Relaxed structures from a DFT study of Al(CH3)2F adsorbed on Al-terminated RuAl(100)

They can include metastable forms and reference structures, such as a clean host or a free molecule. Learned potentials proposed many of the starting structures, and made any amorphous part.

A slab (Al49C2FH6Ru36), relaxed in rev-vdW-DF2 with the first 48 atoms held:
94
Lattice="10.7907 0 0 -4.1503 9.9606 0 0 0 25" pbc="T T F"
Al 0 0 6
Al 4.15 0.83 6
Al 8.3 1.66 6
Al 1.66 2.49 6
Al 5.81 3.32 6
Al -0.83 4.15 6
Al 3.32 4.98 6
Al 7.471 5.81 6
Al 0.83 6.64 6
Al 4.98 7.471 6
Al -1.66 8.3 6
Al 2.49 9.131 6
Ru 2.075 0.415 7.496
Ru 6.225 1.245 7.496
Ru -0.415 2.075 7.496
Ru 3.735 2.905 7.496
Ru 7.886 3.735 7.496
Ru 1.245 4.565 7.496
Ru 5.395 5.395 7.496
Ru -1.245 6.225 7.496
Ru 2.905 7.056 7.496
Ru 7.055 7.886 7.496
Ru 0.415 8.716 7.496
Ru 4.565 9.546 7.496
Al 0 0 8.993
Al 4.15 0.83 8.993
Al 8.3 1.66 8.993
Al 1.66 2.49 8.993
Al 5.81 3.32 8.993
Al -0.83 4.15 8.993
Al 3.32 4.98 8.993
Al 7.471 5.81 8.993
Al 0.83 6.64 8.993
Al 4.98 7.471 8.993
Al -1.66 8.3 8.993
Al 2.49 9.131 8.993
Ru 2.075 0.415 10.489
Ru 6.225 1.245 10.489
Ru -0.415 2.075 10.489
Ru 3.735 2.905 10.489
Ru 7.886 3.735 10.489
Ru 1.245 4.565 10.489
Ru 5.395 5.395 10.489
Ru -1.245 6.225 10.489
Ru 2.905 7.056 10.489
Ru 7.055 7.886 10.489
Ru 0.415 8.716 10.489
Ru 4.565 9.546 10.489
Al 4.151 0.833 11.954
Al 8.302 1.653 11.958
Al 1.664 2.497 11.96
Al 5.805 3.337 11.962
Al -0.82 4.15 11.958
Al 3.316 5.01 12.011
Al 7.449 5.806 11.961
Al 0.864 6.64 11.988
Al 4.951 7.461 12.009
Al -1.658 8.3 11.952
Al 2.502 9.099 11.987
Al 6.637 9.956 11.959
Ru 2.079 0.412 13.5
Ru 6.225 1.262 13.494
Ru -0.416 2.075 13.497
Ru 3.738 2.898 13.522
Ru 7.896 3.729 13.515
Ru 1.261 4.567 13.535
Ru 5.371 5.407 13.547
Ru -1.267 6.218 13.487
Ru 7.07 7.888 13.519
Ru 0.417 8.716 13.5
Ru 4.569 9.533 13.525
Ru 2.916 7.042 13.92
Al 0.008 0.015 14.771
Al 4.147 0.826 14.776
Al 8.31 1.649 14.778
Al 1.649 2.474 14.769
Al 5.824 3.336 14.767
Al -0.816 4.146 14.777
Al 7.456 5.794 14.771
Al 0.7 6.623 14.795
Al -1.653 8.306 14.775
Al 2.464 9.243 14.8
Al 5.138 7.514 14.93
Al 3.342 4.831 14.969
Al 3.047 6.891 16.527
F 4.805 7.442 16.765
H 3.61 3.909 16.99
C 3.266 4.925 17.254
H 2.299 4.779 17.762
H 1.947 8.873 17.825
C 1.997 7.777 17.948
H 4.012 5.256 18
H 0.954 7.421 17.993
H 2.454 7.581 18.933

A slab (Al49C2FH6Ru36), relaxed in rev-vdW-DF2 with the first 48 atoms held:
94
Lattice="10.7907 0 0 -4.1503 9.9606 0 0 0 25" pbc="T T F"
Al 0 0 6
Al 4.15 0.83 6
Al 8.3 1.66 6
Al 1.66 2.49 6
Al 5.81 3.32 6
Al -0.83 4.15 6
Al 3.32 4.98 6
Al 7.471 5.81 6
Al 0.83 6.64 6
Al 4.98 7.471 6
Al -1.66 8.3 6
Al 2.49 9.131 6
Ru 2.075 0.415 7.496
Ru 6.225 1.245 7.496
Ru -0.415 2.075 7.496
Ru 3.735 2.905 7.496
Ru 7.886 3.735 7.496
Ru 1.245 4.565 7.496
Ru 5.395 5.395 7.496
Ru -1.245 6.225 7.496
Ru 2.905 7.056 7.496
Ru 7.055 7.886 7.496
Ru 0.415 8.716 7.496
Ru 4.565 9.546 7.496
Al 0 0 8.993
Al 4.15 0.83 8.993
Al 8.3 1.66 8.993
Al 1.66 2.49 8.993
Al 5.81 3.32 8.993
Al -0.83 4.15 8.993
Al 3.32 4.98 8.993
Al 7.471 5.81 8.993
Al 0.83 6.64 8.993
Al 4.98 7.471 8.993
Al -1.66 8.3 8.993
Al 2.49 9.131 8.993
Ru 2.075 0.415 10.489
Ru 6.225 1.245 10.489
Ru -0.415 2.075 10.489
Ru 3.735 2.905 10.489
Ru 7.886 3.735 10.489
Ru 1.245 4.565 10.489
Ru 5.395 5.395 10.489
Ru -1.245 6.225 10.489
Ru 2.905 7.056 10.489
Ru 7.055 7.886 10.489
Ru 0.415 8.716 10.489
Ru 4.565 9.546 10.489
Al 4.151 0.829 11.952
Al 8.304 1.651 11.958
Al 1.663 2.496 11.959
Al 5.806 3.342 11.961
Al -0.823 4.151 11.958
Al 3.318 5.011 12.009
Al 7.453 5.808 11.962
Al 0.863 6.642 11.986
Al 4.951 7.463 12.011
Al -1.662 8.298 11.954
Al 2.503 9.1 11.988
Al 6.636 9.954 11.96
Ru 2.08 0.412 13.5
Ru 6.224 1.268 13.487
Ru -0.415 2.076 13.497
Ru 3.739 2.891 13.519
Ru 7.895 3.728 13.514
Ru 1.258 4.567 13.525
Ru 5.375 5.413 13.547
Ru -1.261 6.219 13.494
Ru 7.063 7.886 13.522
Ru 0.415 8.713 13.501
Ru 4.57 9.53 13.535
Ru 2.922 7.051 13.92
Al 0.01 0.017 14.769
Al 4.148 0.821 14.775
Al 8.31 1.649 14.777
Al 1.649 2.477 14.771
Al 5.82 3.34 14.771
Al -0.816 4.145 14.778
Al 7.461 5.792 14.767
Al 0.716 6.621 14.8
Al -1.658 8.305 14.776
Al 2.456 9.257 14.795
Al 3.341 4.818 14.93
Al 5.127 7.507 14.969
Al 3.111 6.988 16.527
F 3.279 5.152 16.766
H 6.08 7.609 16.988
C 5.01 7.541 17.254
H 0.852 7.255 17.812
H 4.777 8.492 17.76
C 1.886 7.615 17.946
H 4.988 6.728 18.002
H 1.829 8.716 17.999
H 2.232 7.255 18.93

A slab (Al49C2FH6Ru36), relaxed in rev-vdW-DF2 with the first 48 atoms held:
94
Lattice="10.7907 0 0 -4.1503 9.9606 0 0 0 25" pbc="T T F"
Al 0 0 6
Al 4.15 0.83 6
Al 8.3 1.66 6
Al 1.66 2.49 6
Al 5.81 3.32 6
Al -0.83 4.15 6
Al 3.32 4.98 6
Al 7.471 5.81 6
Al 0.83 6.64 6
Al 4.98 7.471 6
Al -1.66 8.3 6
Al 2.49 9.131 6
Ru 2.075 0.415 7.496
Ru 6.225 1.245 7.496
Ru -0.415 2.075 7.496
Ru 3.735 2.905 7.496
Ru 7.886 3.735 7.496
Ru 1.245 4.565 7.496
Ru 5.395 5.395 7.496
Ru -1.245 6.225 7.496
Ru 2.905 7.056 7.496
Ru 7.055 7.886 7.496
Ru 0.415 8.716 7.496
Ru 4.565 9.546 7.496
Al 0 0 8.993
Al 4.15 0.83 8.993
Al 8.3 1.66 8.993
Al 1.66 2.49 8.993
Al 5.81 3.32 8.993
Al -0.83 4.15 8.993
Al 3.32 4.98 8.993
Al 7.471 5.81 8.993
Al 0.83 6.64 8.993
Al 4.98 7.471 8.993
Al -1.66 8.3 8.993
Al 2.49 9.131 8.993
Ru 2.075 0.415 10.489
Ru 6.225 1.245 10.489
Ru -0.415 2.075 10.489
Ru 3.735 2.905 10.489
Ru 7.886 3.735 10.489
Ru 1.245 4.565 10.489
Ru 5.395 5.395 10.489
Ru -1.245 6.225 10.489
Ru 2.905 7.056 10.489
Ru 7.055 7.886 10.489
Ru 0.415 8.716 10.489
Ru 4.565 9.546 10.489
Al 4.157 0.819 11.957
Al 8.297 1.647 11.965
Al 1.661 2.489 11.952
Al 5.812 3.325 11.96
Al -0.831 4.15 11.951
Al 3.316 5.015 11.985
Al 7.456 5.811 11.955
Al 0.863 6.652 11.987
Al 4.951 7.472 12.01
Al -1.65 8.307 11.959
Al 2.5 9.104 12.012
Al 6.628 9.954 11.965
Ru 2.072 0.418 13.512
Ru 6.223 1.256 13.524
Ru -0.41 2.081 13.491
Ru 3.735 2.893 13.49
Ru 7.889 3.736 13.51
Ru 1.245 4.564 13.502
Ru 5.389 5.408 13.522
Ru -1.263 6.219 13.485
Ru 7.072 7.889 13.52
Ru 0.433 8.717 13.531
Ru 4.551 9.53 13.553
Ru 2.912 7.075 13.92
Al 10.782 0.015 14.771
Al 4.137 0.829 14.771
Al 8.32 1.662 14.766
Al 1.653 2.492 14.777
Al 5.812 3.333 14.775
Al -0.826 4.144 14.775
Al 3.336 4.868 14.798
Al 7.469 5.799 14.773
Al 0.707 6.604 14.794
Al -1.646 8.307 14.775
Al 5.144 7.495 14.931
Al 2.457 9.28 14.97
Al 2.973 7.265 16.528
F 4.809 7.429 16.767
H 6.505 0.273 16.991
C 2.421 9.163 17.255
H 2.711 5.01 17.824
H 1.47 8.93 17.761
C 2.343 6.043 17.949
H 1.242 5.98 17.995
H 3.235 9.141 18.003
H 2.694 6.397 18.933
